Relaxed point defects in Hf3Si2 (P4/mbm)

Each is one defect in a periodic cell, named by the atoms that it adds and removes. Nearby atoms may have rearranged, and its site needn't be the most stable one. Unless it was free, the lattice is the bulk crystal's, which may come from another functional.

V in place of one Hf atom (Hf35Si24V, net moment 0.5 μB), relaxed in r2SCAN:
60
Lattice="7.0014 7.0014 0 -7.0014 7.0014 0 0 0 10.9753" pbc="T T T"
Si 0.86 2.597 0.001
Hf -3.497 3.503 0.001
Si -0.864 4.353 0.001
Si -4.403 6.147 0.001
Si 2.655 6.136 0.001
V -6.997 7.004 0.002
Hf 0.004 7.004 0.001
Si -2.647 7.872 0.001
Si 4.411 7.86 0.001
Si 0.872 9.654 0.001
Hf -3.496 10.504 0.001
Si -0.852 11.411 0.001
Hf -1.191 2.259 1.826
Hf 1.219 4.703 1.823
Hf -2.297 5.789 1.823
Hf 4.749 5.808 1.826
Hf -4.741 8.199 1.826
Hf 2.305 8.219 1.823
Hf -1.211 9.305 1.823
Hf 1.2 11.749 1.826
Hf -3.496 3.503 3.649
Hf 0.004 7.004 3.647
Hf -3.496 10.505 3.649
Si 0.873 2.636 3.664
Si -0.864 4.368 3.65
Si -4.364 6.135 3.665
Si 2.64 6.136 3.65
Hf -6.997 7.004 3.707
Si -2.632 7.872 3.65
Si 4.372 7.873 3.665
Si 0.872 9.64 3.65
Si -0.865 11.372 3.664
Hf -1.21 2.299 5.489
Hf 1.216 4.72 5.489
Hf -2.279 5.792 5.489
Hf 4.709 5.789 5.489
Hf -4.7 8.219 5.489
Hf 2.288 8.215 5.489
Hf -1.207 9.287 5.489
Hf 1.219 11.708 5.489
Si 0.873 2.636 7.314
Hf -3.496 3.503 7.329
Si -0.864 4.368 7.328
Si -4.364 6.135 7.314
Si 2.64 6.136 7.328
Hf -6.997 7.004 7.271
Hf 0.004 7.004 7.331
Si -2.632 7.872 7.328
Si 4.372 7.873 7.314
Si 0.872 9.64 7.328
Hf -3.497 10.505 7.33
Si -0.865 11.372 7.314
Hf -1.191 2.259 9.152
Hf 1.219 4.703 9.155
Hf -2.297 5.789 9.155
Hf 4.749 5.808 9.152
Hf -4.741 8.199 9.152
Hf 2.305 8.219 9.155
Hf -1.211 9.305 9.155
Hf 1.2 11.749 9.152

V in place of one Si atom (Hf36Si23V, net moment 1 μB), relaxed in r2SCAN:
60
Lattice="7.0014 7.0014 0 -7.0014 7.0014 0 0 0 10.9753" pbc="T T T"
Si 0.857 2.616 0
Hf -3.503 3.514 0
Hf 3.481 3.492 0
Si -0.884 4.358 0
Si -4.37 6.133 0
V 2.648 6.149 0
Hf -6.989 6.999 0
Hf -0.009 6.982 0
Si -2.636 7.866 0
Si 4.396 7.897 0
Si 0.853 9.64 0
Si -0.862 11.356 0
Hf -1.203 2.298 1.831
Hf 1.189 4.689 1.828
Hf -2.297 5.785 1.832
Hf 4.741 5.796 1.839
Hf -4.717 8.205 1.832
Hf 2.295 8.241 1.839
Hf -1.211 9.291 1.844
Hf 1.214 11.716 1.835
Si 2.633 6.134 3.633
Si 0.868 2.633 3.667
Hf -3.503 3.503 3.661
Si -0.868 4.369 3.667
Si -4.369 6.133 3.663
Hf -6.999 6.999 3.661
Hf -0.009 7.005 3.681
Si -2.637 7.865 3.66
Si 4.376 7.876 3.671
Si 0.868 9.637 3.665
Hf -3.497 10.493 3.681
Si -0.865 11.37 3.665
Hf -1.211 2.29 5.488
Hf 1.214 4.715 5.488
Hf -2.289 5.789 5.488
Hf 4.707 5.788 5.488
Hf -4.713 8.214 5.488
Hf 2.288 8.208 5.488
Hf -1.213 9.289 5.488
Hf 1.212 11.714 5.488
Si 0.868 2.633 7.309
Hf -3.503 3.503 7.314
Si -0.868 4.369 7.309
Si -4.369 6.133 7.312
Si 2.633 6.134 7.343
Hf -6.999 6.999 7.314
Hf -0.009 7.005 7.294
Si -2.637 7.865 7.316
Si 4.376 7.876 7.304
Si 0.868 9.637 7.31
Hf -3.497 10.493 7.294
Si -0.865 11.37 7.31
Hf -1.203 2.298 9.144
Hf 1.189 4.689 9.148
Hf -2.297 5.785 9.143
Hf 4.741 5.796 9.136
Hf -4.717 8.205 9.143
Hf 2.295 8.241 9.136
Hf -1.211 9.291 9.131
Hf 1.214 11.716 9.14
